Relaxed crystal structures

Cs2KYF6 (Fm-3m), relaxed in PBE:
{"group": "Fm-3m", "cell": {"a": 9.6}, "sites": [["Cs", "8c", 0.25, 0.25, 0.25], ["K", "4a", 0, 0, 0], ["Y", "4b", 0.5, 0.5, 0.5], ["F", "24e", 0.2724, 0, 0]]}

Rb2KAlF6 (Fm-3m), relaxed in PBE:
{"group": "Fm-3m", "cell": {"a": 8.827}, "sites": [["Rb", "8c", 0.25, 0.25, 0.25], ["K", "4a", 0, 0, 0], ["Al", "4b", 0.5, 0.5, 0.5], ["F", "24e", 0.2913, 0, 0]]}

K2NaInF6 (Fm-3m), relaxed in PBE:
{"group": "Fm-3m", "cell": {"a": 8.729}, "sites": [["K", "8c", 0.25, 0.25, 0.25], ["Na", "4a", 0, 0, 0], ["In", "4b", 0.5, 0.5, 0.5], ["F", "24e", 0.2597, 0, 0]]}

K2SnF6 (Fm-3m), relaxed in PBE:
{"group": "Fm-3m", "cell": {"a": 8.72}, "sites": [["K", "8c", 0.25, 0.25, 0.25], ["Sn", "4a", 0, 0, 0], ["F", "24e", 0.2288, 0, 0]]}

K2SnF6 (P42/mnm), relaxed in PBE:
{"group": "P4_2/mnm", "cell": {"a": 5.637, "c": 11.381}, "sites": [["Sn", "2a", 0, 0, 0], ["K", "4e", 0, 0, 0.3374], ["F", "4f", 0.2513, 0.2513, 0], ["F", "8j", 0.3277, 0.3277, 0.3714]]}

KAsF6 (Fm-3m), relaxed in PBE:
{"group": "Fm-3m", "cell": {"a": 8.908}, "sites": [["K", "4b", 0.5, 0.5, 0.5], ["As", "4a", 0, 0, 0], ["F", "24e", 0.1982, 0, 0]]}

CsKSiF6 (F-43m), relaxed in PBE:
{"group": "F-43m", "cell": {"a": 8.873}, "sites": [["K", "4b", 0.5, 0.5, 0.5], ["Si", "4a", 0, 0, 0], ["Cs", "4c", 0.25, 0.25, 0.25], ["F", "24f", 0.1942, 0, 0]]}

KVF6 (Fm-3m), relaxed in PBE:
{"group": "Fm-3m", "cell": {"a": 8.995}, "sites": [["K", "4b", 0.5, 0.5, 0.5], ["V", "4a", 0, 0, 0], ["F", "24e", 0.1999, 0, 0]]}

KCdF3 (Im-3), relaxed in PBE:
{"group": "Im-3", "cell": {"a": 8.837}, "sites": [["K", "2a", 0, 0, 0], ["K", "6b", 0, 0.5, 0.5], ["Cd", "8c", 0.25, 0.25, 0.25], ["F", "24g", 0, 0.2818, 0.2113]]}

KTl2AlF6 (Fm-3m), relaxed in PBE:
{"group": "Fm-3m", "cell": {"a": 8.837}, "sites": [["Tl", "8c", 0.25, 0.25, 0.25], ["K", "4a", 0, 0, 0], ["Al", "4b", 0.5, 0.5, 0.5], ["F", "24e", 0.2916, 0, 0]]}

Rb2KAlF6 (I4/m), relaxed in PBE:
{"group": "I4/m", "cell": {"a": 6.237, "c": 8.845}, "sites": [["Al", "2a", 0, 0, 0], ["K", "2b", 0, 0, 0.5], ["Rb", "4d", 0, 0.5, 0.25], ["F", "4e", 0, 0, 0.2085], ["F", "8h", 0.227, 0.1892, 0]]}
